Relaxed surfaces of Li25K4 (I-43m)

Miller indices refer to the conventional cell with roughly a = 11.5 Å. A slab's termination, or an adsorbate's site, needn't be the most stable one. Unless it was free, the lattice is the bulk crystal's, which may come from another functional.

A (411) slab (16 K and 100 Li atoms), relaxed in r2SCAN with the first 51 atoms held:
116
Lattice="16.5476 0 0 -8.2738 17.5514 0 0 0 26.4669" pbc="T T F"
Li -2.805 16.289 11.378
Li 2.805 16.289 11.378
Li 8.274 3.9 11.601
Li 6.696 7.233 11.605
Li 9.851 7.233 11.605
Li 0 14.29 11.734
Li 2.805 0.255 11.915
Li 13.742 0.255 11.915
K 8.274 15.787 11.864
Li 2.136 3.776 11.953
Li 14.412 3.776 11.953
Li 0 6.038 11.962
Li 4.942 9.559 12
Li 11.606 9.559 12
Li 6.708 12.538 11.991
Li 9.84 12.538 11.991
Li 5.13 2.044 12.119
Li 11.417 2.044 12.119
Li -1.577 9.106 12.267
Li 1.577 9.106 12.267
K -3.02 12.413 12.346
K 3.02 12.413 12.346
K 8.274 0.341 12.608
Li 5.13 5.018 13.171
Li 11.417 5.018 13.171
Li 8.274 9.811 13.296
Li 0 1.587 13.448
Li -4.942 14.849 13.87
Li 4.942 14.849 13.87
Li -2.805 6.539 14.136
Li 2.805 6.539 14.136
Li 0 11.701 14.359
Li -1.577 15.034 14.363
Li 1.577 15.034 14.363
Li 0 4.539 14.492
K 8.274 6.036 14.622
Li 6.708 2.788 14.748
Li 9.84 2.788 14.748
Li 5.468 8.056 14.673
Li 11.079 8.056 14.673
Li 6.138 11.577 14.71
Li 10.41 11.577 14.71
Li 8.274 13.839 14.72
Li -3.332 17.36 14.758
Li 3.332 17.36 14.758
Li -3.143 9.845 14.877
Li 3.143 9.845 14.877
Li -6.696 16.907 15.025
Li 6.696 16.907 15.025
K 3.02 2.662 15.104
K 13.527 2.662 15.104
Li 0 12.107 8.12
Li 8.274 3.175 8.357
K 0 7.905 8.64
Li -3.534 16.518 8.584
Li 3.534 16.518 8.584
Li -6.721 16.927 8.764
Li 6.721 16.927 8.764
K 5.076 4.708 8.917
K 11.471 4.708 8.917
Li 8.274 13.903 9.108
Li 8.274 6.358 9.222
Li 4.98 8.508 9.224
Li 11.568 8.508 9.224
Li -5.078 12.145 9.204
Li 5.078 12.145 9.204
Li 0 16.036 9.202
Li -1.47 4.426 9.339
Li 1.47 4.426 9.339
Li -2.18 13.787 9.402
Li 2.18 13.787 9.402
K 8.274 10.109 9.461
Li -2.569 10.365 9.523
Li 2.569 10.365 9.523
Li 6.565 1.125 9.63
Li 9.982 1.125 9.63
Li 3.297 1.69 9.63
Li 13.25 1.69 9.63
Li 0 1.837 10.388
Li -5.235 14.855 10.416
Li 5.235 14.855 10.416
Li 0 11.366 10.814
Li -3.23 6.871 11.195
Li 3.23 6.871 11.195
K 0 7.938 15.756
Li -3.32 12.901 15.881
Li 3.32 12.901 15.881
Li 0 17.431 15.95
Li 5.086 5.124 16.126
Li 11.461 5.124 16.126
Li 8.274 9.255 16.308
Li -5.931 14.318 16.582
Li 5.931 14.318 16.582
Li 0 1.833 16.813
Li 8.274 12.258 17.008
Li -3.319 15.796 17
Li 3.319 15.796 17
Li 3.56 7.418 17.094
Li 12.988 7.418 17.094
Li -1.563 10.858 17.188
Li 1.563 10.858 17.188
Li 6.08 1.44 17.299
Li 10.468 1.44 17.299
Li 8.274 3.892 17.444
Li -1.693 4.768 17.358
Li 1.693 4.768 17.358
Li 3.068 0.576 17.763
Li 13.48 0.576 17.763
Li 6.656 6.852 17.889
Li 9.891 6.852 17.889
K 0 14.27 17.963
K 5.217 10.69 18.406
K 11.33 10.69 18.406
Li 4.654 4.011 18.646
Li 11.893 4.011 18.646
K 8.274 15.962 18.803

A (332) slab (20 K and 125 Li atoms), relaxed in r2SCAN with the first 55 atoms held:
145
Lattice="16.5476 0 0 0 19.4038 0 0 0 27.9167" pbc="T T F"
Li 6.708 18.895 11.705
Li 9.84 18.895 11.705
Li 3.143 3.438 11.822
Li 13.404 3.438 11.822
K 3.02 19.236 11.866
K 13.527 19.236 11.866
Li 6.696 7.395 11.955
Li 9.851 7.395 11.955
Li 3.332 6.886 12.089
Li 13.215 6.886 12.089
Li 0 14.628 12.055
Li 3.332 13.313 12.175
Li 13.215 13.313 12.175
Li 5.13 16.205 12.181
Li 11.417 16.205 12.181
Li 8.274 4.704 12.431
Li 6.696 13.534 12.653
Li 9.851 13.534 12.653
Li 0 1.764 12.776
Li 0 17.481 12.769
Li 6.138 2.101 12.935
Li 10.41 2.101 12.935
Li 2.805 9.843 12.901
Li 13.742 9.843 12.901
Li 0 7.63 13.18
K 8.274 10.276 13.45
Li 2.805 15.821 13.94
Li 13.742 15.821 13.94
K 8.274 16.52 13.924
Li 1.566 4.783 14.2
Li 14.982 4.783 14.2
Li 5.13 8.73 14.316
Li 11.417 8.73 14.316
K 5.253 5.124 14.36
K 11.294 5.124 14.36
Li 8.274 0.516 14.55
Li 1.577 12.687 14.45
Li 14.97 12.687 14.45
Li 4.942 12.178 14.584
Li 11.606 12.178 14.584
Li 3.143 2.093 14.675
Li 13.404 2.093 14.675
Li 4.942 18.605 14.67
Li 11.606 18.605 14.67
Li 0 9.996 14.926
Li 1.577 18.826 15.147
Li 14.97 18.826 15.147
Li 8.274 3.369 15.264
Li 8.274 7.056 15.271
Li 2.136 7.393 15.43
Li 14.412 7.393 15.43
Li 5.468 15.135 15.395
Li 11.079 15.135 15.395
Li 8.274 12.922 15.674
K 0 15.568 15.944
Li 0 6.992 7.82
K 8.274 19.269 8.007
Li 0 10.443 8.152
Li 2.319 18.259 8.293
Li 14.228 18.259 8.293
K 8.274 5.968 8.445
Li 6.417 10.421 8.454
Li 10.131 10.421 8.454
K 5.281 14.115 8.826
K 11.267 14.115 8.826
Li 1.821 2.117 9.135
Li 14.727 2.117 9.135
Li 3.196 5.355 9.212
Li 13.351 5.355 9.212
Li 0 16.254 9.222
Li 1.521 13.5 9.276
Li 15.026 13.5 9.276
Li 3.164 10.789 9.493
Li 13.384 10.789 9.493
Li 5.148 17.734 9.507
Li 11.399 17.734 9.507
Li 5.082 1.815 9.731
Li 11.466 1.815 9.731
Li 4.834 8.098 9.849
Li 11.713 8.098 9.849
Li 1.598 8.226 10.058
Li 14.95 8.226 10.058
Li 0 19.123 10.086
Li 8.274 9.165 10.191
Li 8.274 12.244 10.271
Li 8.274 16.098 10.515
Li 2.413 16.053 10.747
Li 14.135 16.053 10.747
Li 8.274 2.235 10.841
Li 5.689 4.655 10.772
Li 10.859 4.655 10.772
K 0 4.903 10.88
Li 5.413 10.677 11.435
Li 11.134 10.677 11.435
K 0 11.201 11.522
Li 5.863 1.768 16.275
Li 10.685 1.768 16.275
K 0 2.434 16.461
Li 0 5.826 16.657
K 3.04 10.401 16.834
K 13.508 10.401 16.834
Li 6.689 10.058 16.87
Li 9.859 10.058 16.87
Li 3.43 17.096 16.959
Li 13.117 17.096 16.959
Li 3.18 4.273 17.105
Li 13.368 4.273 17.105
Li 3.064 13.999 17.107
Li 13.484 13.999 17.107
Li 3.307 0.715 17.239
Li 13.241 0.715 17.239
Li 6.372 18.067 17.246
Li 10.176 18.067 17.246
Li 4.84 7.306 17.432
Li 11.708 7.306 17.432
Li 5.928 12.987 17.441
Li 10.619 12.987 17.441
Li 0 12.15 17.478
Li 8.274 15.302 17.475
Li 6.659 4.614 17.62
Li 9.889 4.614 17.62
Li 0 8.612 17.619
Li 0 18.717 18.085
Li 1.942 6.58 18.846
Li 14.606 6.58 18.846
Li 8.274 11.955 18.892
Li 4.645 2.555 19.067
Li 11.902 2.555 19.067
K 8.274 1.251 19.201
Li 1.502 16.07 19.253
Li 15.045 16.07 19.253
K 8.274 7.823 19.497
Li 1.606 2.079 19.585
Li 14.942 2.079 19.585
Li 4.957 11.038 19.626
Li 11.59 11.038 19.626
Li 3.055 18.755 19.638
Li 13.493 18.755 19.638
Li 1.792 12.917 19.758
Li 14.755 12.917 19.758
Li 1.56 9.796 19.943
Li 14.987 9.796 19.943
K 5.32 15.361 20.046
K 11.227 15.361 20.046
Li 0 18.715 20.844

A (111) slab (16 K and 100 Li atoms), relaxed in r2SCAN with the first 42 atoms held:
116
Lattice="16.5476 0 0 8.2738 14.3307 0 0 0 27.974" pbc="T T F"
Li 14.97 6.835 11.667
Li 18.125 6.835 11.667
Li 13.404 9.547 11.667
Li 19.691 9.547 11.667
Li 14.982 12.279 11.667
Li 18.114 12.279 11.667
K 16.548 3.488 11.884
K 11.294 12.587 11.884
K 21.801 12.587 11.884
Li 3.143 1.815 12.468
Li 13.404 1.815 12.468
Li 8.274 10.701 12.468
Li 0 0 13.117
Li 6.138 0.304 13.332
Li 10.41 0.304 13.332
Li 8.274 2.955 13.289
Li 3.332 5.163 13.332
Li 13.215 5.163 13.332
Li 6.696 5.688 13.289
Li 9.851 5.688 13.289
Li 5.468 8.863 13.332
Li 11.079 8.863 13.332
K 16.548 9.554 13.439
Li 16.548 5.706 14.536
Li 13.215 11.478 14.536
Li 19.88 11.478 14.536
Li 13.742 7.934 14.646
Li 19.353 7.934 14.646
Li 16.548 12.793 14.646
Li 14.982 2.726 15.044
Li 18.114 2.726 15.044
Li 9.851 11.612 15.044
Li 23.244 11.612 15.044
Li 11.417 14.324 15.044
Li 21.678 14.324 15.044
K 5.253 3.033 15.262
K 11.294 3.033 15.262
K 8.274 8.265 15.262
Li 8.274 1.147 15.846
Li 5.13 6.592 15.846
Li 11.417 6.592 15.846
Li 8.274 4.777 16.495
K 13.692 7.905 7.948
K 19.403 7.905 7.948
K 16.548 12.851 7.948
Li 16.548 2.788 8.183
Li 10.688 12.937 8.183
Li 22.407 12.937 8.183
Li 3.502 2.022 8.336
Li 13.045 2.022 8.336
Li 8.274 10.287 8.336
Li 6.643 1.991 8.387
Li 9.905 1.991 8.387
Li 5.046 4.757 8.387
Li 11.502 4.757 8.387
Li 6.677 7.582 8.387
Li 9.871 7.582 8.387
Li 16.548 5.815 9.229
Li 13.31 11.423 9.229
Li 19.786 11.423 9.229
K 8.274 4.777 10.016
Li 16.548 9.554 10.017
Li 5.067 0.268 10.15
Li 11.481 0.268 10.15
Li 1.511 0.873 10.073
Li 15.036 0.873 10.073
Li 2.765 4.254 10.15
Li 13.782 4.254 10.15
Li 5.972 9.809 10.15
Li 10.575 9.809 10.15
Li 8.274 12.586 10.073
Li 8.274 0.809 11.002
Li 4.838 6.761 11.002
Li 11.71 6.761 11.002
Li 5.428 3.134 11.159
Li 11.12 3.134 11.159
Li 8.274 8.063 11.159
K 0 0 16.766
Li 14.339 5.231 16.756
Li 18.757 5.231 16.756
Li 16.548 7.719 16.805
Li 11.7 9.802 16.756
Li 21.396 9.802 16.756
Li 14.958 10.471 16.805
Li 18.137 10.471 16.805
Li 13.908 13.628 16.756
Li 19.187 13.628 16.756
Li 3.206 1.851 17.602
Li 13.342 1.851 17.602
Li 8.274 10.629 17.602
Li 16.548 3.201 17.868
Li 11.046 12.73 17.868
Li 22.049 12.73 17.868
Li 6.664 2.085 18.327
Li 9.883 2.085 18.327
Li 5.138 4.729 18.327
Li 11.41 4.729 18.327
Li 6.748 7.516 18.327
Li 9.8 7.516 18.327
Li 16.548 5.804 19.128
Li 13.3 11.429 19.128
Li 19.795 11.429 19.128
Li 16.548 9.554 19.245
K 13.339 7.701 19.531
K 19.757 7.701 19.531
K 16.548 13.259 19.531
Li 4.506 0.29 19.642
Li 12.042 0.29 19.642
Li 2.504 3.757 19.642
Li 14.044 3.757 19.642
Li 6.272 10.284 19.642
Li 10.276 10.284 19.642
Li 1.521 0.878 19.926
Li 15.026 0.878 19.926
Li 8.274 12.574 19.926
K 8.274 4.777 20.633
